Relaxed point defects in Cu9Co3B8O24 (P1)

Each is one defect in a periodic cell, named by the atoms that it adds and removes. Nearby atoms may have rearranged, and its site needn't be the most stable one. Unless it was free, the lattice is the bulk crystal's, which may come from another functional.

One O vacancy (B48Co18Cu54O143, net moment 2 μB), relaxed in r2SCAN+U:
263
Lattice="-9.7432 -0.0307 0.1114 0.681 -14.7843 -9.1339 -20.2595 -14.9022 9.4415" pbc="T T T"
B -4.861 -13.63 -7.551
B -1.61 -13.612 -7.569
B -8.102 -13.642 -7.512
O -7.868 -14.915 -7.186
O -4.626 -14.903 -7.226
O -11.119 -14.916 -7.131
O -4.492 -12.562 -6.656
O -1.24 -12.543 -6.672
O -13.041 -17.156 -6.574
O -9.791 -17.146 -6.61
O -6.539 -17.141 -6.65
O -7.734 -12.575 -6.615
Cu -13.179 -15.488 -5.665
Cu -9.923 -15.478 -5.7
Cu -6.671 -15.477 -5.742
Co -3.868 -9.409 -5.669
Co -0.583 -9.404 -5.664
Cu -6.647 -18.654 -5.576
Co -7.136 -9.408 -5.603
Cu -13.147 -18.674 -5.506
Cu -9.892 -18.655 -5.532
B -7.118 -12.579 -5.352
B -3.875 -12.556 -5.391
B -10.365 -12.563 -5.299
O -3.466 -13.731 -4.854
O -9.94 -13.738 -4.766
O -6.682 -13.75 -4.832
O -3.733 -11.359 -4.783
O -16.557 -20.522 -4.66
O -13.311 -20.514 -4.709
O -10.064 -20.493 -4.734
O -10.215 -11.389 -4.653
O -7.002 -11.384 -4.723
O -5.544 -9.136 -4.177
O -2.314 -9.115 -4.218
O -8.765 -9.032 -4.238
O -15.096 -18.3 -4.08
O -11.86 -18.277 -4.111
O -8.6 -18.275 -4.138
O -12.116 -15.894 -4.071
O -8.864 -15.895 -4.148
O -15.346 -15.919 -4.037
B -8.481 -17.049 -3.584
B -14.968 -17.094 -3.491
B -11.729 -17.067 -3.529
Cu -5.635 -10.995 -3.391
Cu -5.586 -14.154 -3.255
Cu -8.767 -11.323 -3.344
Cu -12.101 -11.012 -3.335
Co -18.257 -20.212 -3.154
Co -15.013 -20.212 -3.194
Co -11.765 -20.199 -3.238
Cu -12.09 -14.162 -3.174
Cu -8.843 -14.075 -3.25
B -8.361 -8.641 -3.024
B -5.074 -8.606 -3.013
B -14.857 -23.441 -2.865
B -11.583 -8.618 -2.944
B -21.344 -23.454 -2.795
B -18.096 -23.441 -2.833
O -8.237 -7.38 -2.563
O -11.461 -7.349 -2.566
O -4.945 -7.335 -2.646
O -17.98 -22.169 -2.461
O -14.745 -22.17 -2.491
O -21.235 -22.183 -2.42
O -5.718 -12.516 -2.287
O -14.398 -17.082 -2.199
O -17.649 -17.013 -2.18
O -11.149 -17.044 -2.241
O -12.16 -12.522 -2.227
O -8.047 -9.758 -2.151
O -11.232 -9.7 -2.071
O -4.725 -9.686 -2.133
O -6.873 -5.157 -2.08
O -3.62 -5.12 -2.115
O -17.738 -24.517 -1.955
O -14.5 -24.517 -1.986
O -13.406 -19.958 -1.962
O -10.11 -5.148 -2.039
O -20.979 -24.529 -1.918
O -19.905 -19.965 -1.89
O -16.657 -19.929 -1.918
O -7.789 -14.603 -1.762
O -14.198 -14.737 -1.65
O -10.918 -14.698 -1.689
B -14.072 -16.018 -1.294
B -10.807 -15.986 -1.336
B -17.344 -15.93 -1.291
Cu -7.025 -6.833 -1.171
Cu -3.761 -6.787 -1.204
Cu -7.417 -12.81 -1.077
Cu -10.246 -6.822 -1.137
Cu -3.704 -3.582 -1.072
Cu -20.048 -21.631 -0.978
Cu -16.799 -21.608 -1.014
Cu -13.55 -21.625 -1.048
Cu -10.193 -3.611 -0.993
Cu -6.952 -3.612 -1.042
Cu -17.221 -27.654 -0.877
Cu -19.979 -18.423 -0.852
Cu -16.73 -18.357 -0.904
Cu -13.482 -18.418 -0.92
Cu -13.982 -12.844 -0.936
Cu -10.764 -12.849 -0.939
B -7.481 -9.762 -0.864
Cu -23.723 -27.672 -0.798
Cu -20.466 -27.661 -0.83
B -10.688 -9.738 -0.782
B -13.956 -9.737 -0.713
B -23.74 -24.569 -0.56
B -20.486 -24.551 -0.6
B -17.24 -24.536 -0.638
O -7.388 -10.986 -0.269
O -7.056 -8.605 -0.296
O -3.837 -1.735 -0.281
O -10.595 -10.968 -0.207
O -13.547 -8.568 -0.17
O -10.298 -8.576 -0.213
O -10.328 -1.762 -0.193
O -7.078 -1.76 -0.245
O -20.081 -23.378 -0.062
O -16.832 -23.364 -0.101
O -20.109 -16.571 -0.064
O -13.621 -16.565 -0.131
O -16.856 -16.463 -0.139
O -13.9 -10.951 -0.11
O -23.696 -25.78 0.045
O -20.444 -25.761 0.003
O -17.197 -25.747 -0.035
O -23.324 -23.402 -0.019
O -5.662 -4.008 0.33
O -6.014 -6.387 0.438
O -12.157 -4.006 0.414
O -8.906 -4.006 0.38
O -18.676 -18.81 0.513
O -15.468 -18.788 0.49
O -9.332 -13.123 0.49
O -12.503 -6.382 0.524
O -9.252 -6.382 0.485
O -19.044 -21.185 0.631
O -15.799 -21.172 0.595
O -21.934 -18.84 0.563
O -12.642 -13.149 0.606
O -19.237 -27.969 0.738
O -22.287 -21.217 0.676
O -15.859 -13.187 0.689
O -25.742 -27.988 0.811
O -22.49 -27.975 0.791
B -12.087 -5.204 1.037
B -8.837 -5.205 1.001
B -5.596 -5.208 0.951
B -18.619 -20.009 1.141
B -15.39 -19.992 1.109
B -21.87 -20.04 1.19
Co -8.821 -2.063 1.249
Co -5.575 -2.056 1.204
Cu -12.687 -11.313 1.349
Cu -9.392 -11.292 1.27
Co -12.073 -2.066 1.287
Co -21.849 -16.908 1.444
Co -18.6 -16.882 1.39
Co -15.347 -16.864 1.363
Cu -15.921 -11.345 1.351
Cu -15.792 -8.152 1.448
Cu -12.536 -8.111 1.438
Cu -9.285 -8.109 1.393
Cu -25.744 -26.147 1.545
Cu -22.489 -26.135 1.513
Cu -19.235 -26.127 1.462
Cu -19.08 -22.924 1.547
Cu -25.593 -22.943 1.634
Cu -22.325 -22.949 1.601
B -18.51 -13.695 1.726
B -12.041 -13.683 1.705
B -15.261 -13.696 1.786
O -21.556 -14.984 2.146
O -18.319 -14.963 2.082
O -15.055 -14.971 2.127
O -9.439 -9.764 2.313
O -11.54 -5.19 2.335
O -8.295 -5.189 2.3
O -18.082 -19.996 2.443
O -15.941 -9.799 2.374
O -12.687 -9.768 2.362
O -14.795 -5.217 2.362
O -22.475 -24.598 2.538
O -19.238 -24.58 2.465
O -24.582 -20.019 2.518
O -21.33 -20.024 2.489
O -25.749 -24.602 2.563
O -16.996 -17.182 2.625
O -18.161 -12.629 2.628
O -11.66 -12.612 2.584
O -23.484 -17.209 2.722
O -20.238 -17.201 2.674
O -14.892 -12.619 2.66
O -14.635 -7.554 2.93
O -11.372 -7.529 2.901
O -8.125 -7.527 2.862
O -17.887 -22.341 2.974
O -24.421 -22.364 3.084
O -21.166 -22.365 3.055
B -11.219 -6.251 3.241
B -7.97 -6.251 3.205
B -17.755 -21.069 3.338
B -14.473 -6.276 3.27
B -24.264 -21.087 3.422
B -21.011 -21.09 3.395
Cu -17.127 -15.522 3.541
Cu -20.366 -15.541 3.594
Co -17.565 -9.496 3.644
Co -14.326 -9.487 3.613
Co -11.07 -9.471 3.58
Cu -20.356 -18.714 3.75
Cu -17.117 -18.693 3.708
Cu -23.608 -15.555 3.661
Cu -23.605 -18.719 3.792
B -17.557 -12.627 3.907
B -14.294 -12.615 3.929
B -20.791 -12.638 3.967
O -20.38 -13.81 4.502
O -17.152 -13.797 4.45
O -17.42 -11.428 4.515
O -14.166 -11.411 4.53
O -27.032 -20.57 4.616
O -23.786 -20.552 4.583
O -20.536 -20.548 4.553
O -23.629 -13.818 4.579
O -20.656 -11.437 4.57
O -19.066 -18.344 5.136
O -19.244 -9.194 5.137
O -16.001 -9.192 5.101
O -12.748 -9.175 5.064
O -25.575 -18.353 5.213
O -22.317 -18.346 5.184
O -22.548 -15.962 5.24
O -19.315 -15.959 5.188
O -25.82 -15.97 5.257
B -18.939 -17.139 5.727
B -25.444 -17.146 5.802
B -22.18 -17.143 5.777
Cu -19.302 -11.057 5.924
Cu -16.065 -11.053 5.88
Cu -16.047 -14.208 6.042
Cu -22.547 -11.065 5.975
Co -28.731 -20.323 6.122
Co -25.487 -20.279 6.091
Co -22.234 -20.265 6.057
Cu -22.525 -14.229 6.144
Cu -19.283 -14.224 6.086
O -19.342 -12.572 7.015
O -16.107 -12.562 6.978
O -28.114 -17.162 7.129
O -24.872 -17.138 7.091
O -21.612 -17.137 7.068
O -22.59 -12.577 7.071
O -24.645 -14.795 7.645
O -21.386 -14.792 7.624
O -18.145 -14.788 7.573
B -27.776 -16.101 8.035
B -24.535 -16.077 7.998
B -21.277 -16.074 7.973
